Relaxed structures: F-43m GaAs(111)A on Fddd RuGa2(001)

4 cells of GaAs(111)A on 3 of RuGa2(001), with [1-10] along [010]; the film is strained by +2.2% and +2.1% in the plane and −0.8% along its normal. The learned potential PET-MAD placed the film on the substrate, for up to three pairs of terminations. DFT then relaxed up to 6 Å on each side of the interface, with the rest of the substrate held and the rest of the film rigid, and the same atoms of each slab alone.

The interface (28 As, 94 Ga and 33 Ru atoms), relaxed in r2SCAN+rVV10:
155
Lattice="7.0631 4.0816 0 -7.0696 4.0816 0 0 0 60.48" pbc="T T F"
Ga -1.219 3.422 7.689
Ga 3.492 3.422 7.689
Ga -3.503 4.741 7.692
Ga 1.208 4.741 7.692
Ga 5.919 4.741 7.692
Ga 1.133 7.504 7.689
Ru 1.173 2.041 7.914
Ru -1.186 6.122 7.914
Ru 3.525 6.122 7.914
Ga -4.717 2.746 9.963
Ga -0.007 2.746 9.963
Ga 4.704 2.746 9.963
Ru -2.362 4.079 10.046
Ru 2.349 4.079 10.046
Ru 7.06 4.079 10.046
Ga -4.723 5.417 9.963
Ga -0.012 5.417 9.963
Ga 4.699 5.417 9.963
Ga -0.023 1.357 12.151
Ga -2.335 2.723 12.15
Ga 2.375 2.723 12.15
Ru -4.715 4.082 12.186
Ru -0.004 4.082 12.186
Ru 4.707 4.082 12.186
Ga -2.381 5.439 12.151
Ga 2.329 5.439 12.151
Ga 0.017 6.804 12.15
Ga 1.195 0.69 14.32
Ru -1.179 2.041 14.32
Ru 3.532 2.041 14.32
Ga -3.553 3.391 14.32
Ga 1.157 3.391 14.32
Ga 5.868 3.391 14.32
Ga -1.164 4.772 14.32
Ga 3.547 4.772 14.32
Ru 1.173 6.122 14.32
Ga -1.161 0.691 16.487
Ru -3.535 2.041 16.487
Ru 1.176 2.041 16.487
Ga -1.198 3.391 16.487
Ga 3.513 3.391 16.487
Ga -3.519 4.772 16.487
Ga 1.192 4.772 16.487
Ru -1.183 6.122 16.487
Ga 1.154 7.473 16.487
Ru 0 0 18.654
Ga 2.337 1.35 18.654
Ga -4.695 2.731 18.654
Ga 0.016 2.731 18.654
Ga 4.726 2.731 18.654
Ru -2.359 4.082 18.654
Ru 2.352 4.082 18.654
Ga -0.022 5.432 18.654
Ga 4.689 5.432 18.654
Ga -0.019 1.35 20.821
Ga -2.34 2.731 20.821
Ga 2.371 2.731 20.821
Ru -4.714 4.082 20.821
Ru -0.003 4.082 20.821
Ru 4.708 4.082 20.821
Ga -2.377 5.432 20.821
Ga 2.334 5.432 20.821
Ga 0.012 6.813 20.821
Ga 1.195 0.69 22.988
Ru -1.179 2.041 22.988
Ru 3.532 2.041 22.988
Ga -3.553 3.391 22.988
Ga 1.157 3.391 22.988
Ga 5.868 3.391 22.988
Ga -1.164 4.772 22.988
Ga 3.547 4.772 22.988
Ru 1.173 6.122 22.988
Ga -1.174 0.688 25.145
Ru 1.163 2.039 25.147
Ga 1.202 4.764 25.147
Ru -3.535 2.042 25.153
Ga -1.188 3.38 25.172
Ga 3.519 3.381 25.164
Ga -3.5 4.752 25.151
Ru -1.19 6.118 25.155
Ga 1.163 7.468 25.157
Ga 2.315 1.343 27.269
Ru -2.356 4.061 27.345
Ru 2.351 4.09 27.311
Ru 7.027 4.075 27.296
Ga -0.019 5.434 27.3
Ga 4.713 5.412 27.331
Ga 0.012 2.714 27.375
Ga -2.352 6.762 27.354
Ga 2.335 6.759 27.351
Ru -4.781 4.194 29.436
Ga 0.047 1.115 29.548
Ga -2.873 2.668 29.484
Ga 2.484 2.678 29.495
Ru 4.72 3.985 29.5
Ru 0.115 4.164 29.483
Ga -2.332 5.302 29.644
Ga 0.003 6.762 29.568
Ga 2.303 5.25 29.711
As -1.044 2.695 30.966
Ga -5.229 4.621 31.875
Ga 4.541 3.243 31.963
Ga 0.901 4.56 32.112
Ga -2.345 2.677 33.039
As 2.336 2.707 33.046
As 2.282 6.612 33.115
As -0.926 0.624 33.187
As -1.345 4.978 33.156
Ga 2.325 2.683 35.531
Ga 5.87 4.724 35.629
Ga -1.215 4.76 35.59
Ga 2.3 6.764 35.584
As -0.033 2.692 36.374
As -3.568 4.733 36.374
As 3.498 4.733 36.374
As -0.036 6.774 36.374
Ga -0.033 2.692 38.824
Ga -3.568 4.732 38.824
Ga 3.499 4.732 38.824
Ga -0.036 6.773 38.824
As -2.388 2.692 39.609
As -5.923 4.733 39.609
As 1.143 4.733 39.609
As -2.392 6.774 39.609
Ga -2.388 2.692 42.059
Ga -5.923 4.732 42.059
Ga 1.143 4.732 42.059
Ga -2.392 6.773 42.059
As 2.322 2.692 42.844
As -1.212 4.733 42.844
As 5.854 4.733 42.844
As 2.319 6.774 42.844
Ga 2.323 2.692 45.294
Ga -1.212 4.732 45.294
Ga 5.854 4.732 45.294
Ga 2.319 6.773 45.294
As -0.033 2.692 46.079
As -3.568 4.733 46.079
As 3.498 4.733 46.079
As -0.036 6.774 46.079
Ga -0.038 2.693 48.531
Ga 3.501 4.715 48.539
Ga -3.566 4.751 48.54
Ga -0.061 6.776 48.539
As -2.417 2.691 49.327
As -5.92 4.715 49.332
As 1.147 4.753 49.333
As -2.398 6.774 49.307
Ga 0.884 1.087 51.737
Ga -1.884 2.688 51.729
Ga 0.881 4.293 51.736
Ga -2.402 6.777 51.76
As 2.359 2.69 52.805
As 5.821 4.694 52.806
As -1.248 4.77 52.799

The strained slab of F-43m GaAs(111)A alone (28 As and 28 Ga atoms), relaxed in r2SCAN+rVV10:
56
Lattice="7.0631 4.0816 0 -7.0696 4.0816 0 0 0 35.84" pbc="T T F"
As -0.094 2.474 6.757
Ga 0.932 0.667 8.331
Ga -2.166 2.472 8.324
Ga 0.932 4.281 8.329
As 2.252 6.557 8.836
Ga -2.483 6.553 9.255
As 2.226 2.474 9.449
As -1.287 4.516 9.43
As 5.778 4.511 9.431
Ga 2.24 6.557 11.53
Ga 2.264 2.476 11.873
Ga -1.299 4.533 11.861
Ga 5.767 4.5 11.862
As -0.113 2.476 12.573
As -3.648 4.517 12.573
As 3.418 4.517 12.573
As -0.116 6.558 12.573
Ga -0.113 2.476 15.022
Ga -3.648 4.517 15.022
Ga 3.419 4.517 15.022
Ga -0.116 6.557 15.022
As -2.469 2.476 15.807
As -6.003 4.517 15.807
As 1.063 4.517 15.807
As -2.472 6.558 15.807
Ga -2.469 2.476 18.257
Ga -6.003 4.517 18.257
Ga 1.063 4.517 18.257
Ga -2.472 6.557 18.257
As 2.242 2.476 19.042
As -1.293 4.517 19.042
As 5.774 4.517 19.042
As 2.239 6.558 19.042
Ga 2.242 2.476 21.492
Ga -1.292 4.517 21.492
Ga 5.774 4.517 21.492
Ga 2.239 6.557 21.492
As -0.113 2.476 22.277
As -3.648 4.517 22.277
As 3.418 4.517 22.277
As -0.116 6.558 22.277
Ga -0.118 2.477 24.73
Ga -3.646 4.535 24.738
Ga 3.421 4.499 24.738
Ga -0.142 6.56 24.738
As -2.497 2.476 25.525
As -6 4.499 25.531
As 1.066 4.537 25.531
As -2.478 6.558 25.505
Ga 0.804 0.871 27.935
Ga -1.965 2.473 27.927
Ga 0.8 4.077 27.934
Ga -2.482 6.561 27.958
As 2.279 2.474 29.003
As 5.741 4.478 29.004
As -1.329 4.555 28.997

The interface (28 As, 94 Ga and 33 Ru atoms), relaxed in r2SCAN+rVV10:
155
Lattice="7.0631 4.0816 0 -7.0696 4.0816 0 0 0 60.48" pbc="T T F"
Ga -1.219 3.422 7.69
Ga 3.492 3.422 7.69
Ga -3.503 4.741 7.693
Ga 1.208 4.741 7.693
Ga 5.919 4.741 7.693
Ga 1.133 7.504 7.69
Ru 1.173 2.041 7.915
Ru -1.186 6.122 7.915
Ru 3.525 6.122 7.915
Ga -4.717 2.746 9.964
Ga -0.007 2.746 9.964
Ga 4.704 2.746 9.964
Ru -2.362 4.079 10.047
Ru 2.349 4.079 10.047
Ru 7.06 4.079 10.047
Ga -4.723 5.417 9.964
Ga -0.012 5.417 9.964
Ga 4.699 5.417 9.964
Ga -0.023 1.357 12.152
Ga -2.335 2.723 12.152
Ga 2.375 2.723 12.152
Ru -4.715 4.082 12.187
Ru -0.004 4.082 12.187
Ru 4.707 4.082 12.187
Ga -2.381 5.439 12.152
Ga 2.329 5.439 12.152
Ga 0.017 6.804 12.152
Ga 1.195 0.69 14.321
Ru -1.179 2.041 14.321
Ru 3.532 2.041 14.321
Ga -3.553 3.391 14.321
Ga 1.157 3.391 14.321
Ga 5.868 3.391 14.321
Ga -1.164 4.772 14.321
Ga 3.547 4.772 14.321
Ru 1.173 6.122 14.321
Ga -1.161 0.691 16.488
Ru -3.535 2.041 16.488
Ru 1.176 2.041 16.488
Ga -1.198 3.391 16.488
Ga 3.513 3.391 16.488
Ga -3.519 4.772 16.488
Ga 1.192 4.772 16.488
Ru -1.183 6.122 16.488
Ga 1.154 7.473 16.488
Ru 0 0 18.655
Ga 2.337 1.35 18.655
Ga -4.695 2.731 18.655
Ga 0.016 2.731 18.655
Ga 4.726 2.731 18.655
Ru -2.359 4.082 18.655
Ru 2.352 4.082 18.655
Ga -0.022 5.432 18.655
Ga 4.689 5.432 18.655
Ga -0.019 1.35 20.822
Ga -2.34 2.731 20.822
Ga 2.371 2.731 20.822
Ru -4.714 4.082 20.822
Ru -0.003 4.082 20.822
Ru 4.708 4.082 20.822
Ga -2.377 5.432 20.822
Ga 2.334 5.432 20.822
Ga 0.012 6.813 20.822
Ga 1.195 0.69 22.989
Ru -1.179 2.041 22.989
Ru 3.532 2.041 22.989
Ga -3.553 3.391 22.989
Ga 1.157 3.391 22.989
Ga 5.868 3.391 22.989
Ga -1.164 4.772 22.989
Ga 3.547 4.772 22.989
Ru 1.173 6.122 22.989
Ga -3.514 4.774 25.148
Ga -1.154 0.686 25.153
Ru -3.534 2.042 25.15
Ru 1.17 2.039 25.154
Ga -1.195 3.391 25.15
Ga 3.509 3.392 25.153
Ga 1.179 4.778 25.162
Ru -1.177 6.124 25.156
Ga 1.153 7.47 25.157
Ga -4.678 2.748 27.323
Ga 0.003 2.719 27.32
Ga 4.721 2.737 27.324
Ru -2.349 4.098 27.304
Ru 2.343 4.087 27.314
Ga -4.726 5.434 27.309
Ga 4.67 5.409 27.307
Ru -0.011 8.137 27.328
Ga -0.016 5.434 27.362
Ga -2.357 2.72 29.448
Ga 0.074 1.317 29.503
Ga 2.4 2.721 29.512
Ru -0.023 4.004 29.498
Ru -4.673 4.083 29.48
Ru 4.682 4.122 29.493
Ga 2.235 5.413 29.493
Ga -2.335 5.464 29.508
Ga -0.039 6.845 29.627
Ga -4.728 2.729 31.721
Ga 5.824 4.694 31.742
Ga -1.148 4.611 31.753
As 3.341 4.493 31.94
As 0.298 2.61 31.995
As -3.632 4.931 31.984
As -0.038 6.726 32.486
Ga 0.028 2.775 34.514
Ga -3.595 4.64 34.513
Ga 3.636 4.645 34.486
Ga 0.009 6.759 34.848
As -2.332 2.65 35.317
As 1.159 0.696 35.384
As 1.274 4.723 35.381
As -2.387 6.675 35.384
Ga -2.347 2.666 37.826
Ga -5.882 4.706 37.826
Ga 1.185 4.706 37.826
Ga -2.35 6.747 37.826
As 2.364 2.666 38.611
As -1.171 4.707 38.611
As 5.896 4.707 38.611
As 2.361 6.748 38.611
Ga 2.364 2.666 41.061
Ga -1.171 4.706 41.061
Ga 5.896 4.706 41.061
Ga 2.361 6.747 41.061
As 0.009 2.666 41.846
As -3.526 4.707 41.846
As 3.54 4.707 41.846
As 0.005 6.748 41.846
Ga 0.009 2.666 44.295
Ga -3.526 4.706 44.295
Ga 3.54 4.706 44.295
Ga 0.005 6.747 44.295
As -2.347 2.666 45.081
As -5.882 4.707 45.081
As 1.185 4.707 45.081
As -2.35 6.748 45.081
Ga -2.347 2.666 47.53
Ga -5.882 4.706 47.53
Ga 1.185 4.706 47.53
Ga -2.35 6.747 47.53
As 2.364 2.666 48.022
As -1.174 4.699 48.395
As 5.892 4.713 48.399
As 2.367 6.745 48.398
Ga 2.365 2.666 50.326
Ga 5.966 4.573 50.928
Ga -1.103 4.841 50.922
Ga 2.196 6.749 50.926
As 0.124 2.665 51.552
As 3.472 4.603 51.553
As -3.594 4.811 51.557
As -0.004 6.746 51.971
Ga 2.357 2.667 52.82

The strained slab of F-43m GaAs(111)A alone (28 As and 28 Ga atoms), relaxed in r2SCAN+rVV10:
56
Lattice="7.0631 4.0816 0 -7.0696 4.0816 0 0 0 34.56" pbc="T T F"
Ga -1.249 0.779 6.883
Ga -4.52 2.652 6.883
As 0.291 2.653 6.924
Ga -1.251 4.525 6.883
As 3.416 4.491 6.93
As -3.648 4.895 6.928
As 0.002 6.734 6.988
Ga 0.023 2.656 9.414
Ga -3.523 4.699 9.418
Ga 3.543 4.695 9.419
Ga 0.009 6.738 9.492
As -2.34 2.657 10.247
As -5.873 4.704 10.252
As 1.193 4.692 10.252
As -2.355 6.738 10.251
Ga -2.349 2.66 12.7
Ga -5.884 4.701 12.7
Ga 1.182 4.701 12.7
Ga -2.353 6.742 12.7
As 2.361 2.66 13.485
As -1.173 4.701 13.485
As 5.893 4.701 13.485
As 2.358 6.742 13.485
Ga 2.362 2.66 15.935
Ga -1.173 4.701 15.935
Ga 5.893 4.701 15.935
Ga 2.358 6.742 15.935
As 0.006 2.66 16.72
As -3.529 4.701 16.72
As 3.538 4.701 16.72
As 0.003 6.742 16.72
Ga 0.006 2.66 19.17
Ga -3.529 4.701 19.17
Ga 3.538 4.701 19.17
Ga 0.003 6.742 19.17
As -2.349 2.66 19.955
As -5.884 4.701 19.955
As 1.182 4.701 19.955
As -2.353 6.742 19.955
Ga -2.349 2.66 22.405
Ga -5.884 4.701 22.405
Ga 1.182 4.701 22.405
Ga -2.353 6.742 22.405
As 2.361 2.661 22.896
As -1.177 4.694 23.27
As 5.889 4.707 23.273
As 2.365 6.74 23.272
Ga 2.362 2.66 25.2
Ga 5.963 4.567 25.803
Ga -1.106 4.835 25.797
Ga 2.193 6.744 25.8
As 0.121 2.66 26.427
As 3.469 4.597 26.428
As -3.597 4.805 26.431
As -0.006 6.741 26.846
Ga 2.354 2.662 27.694
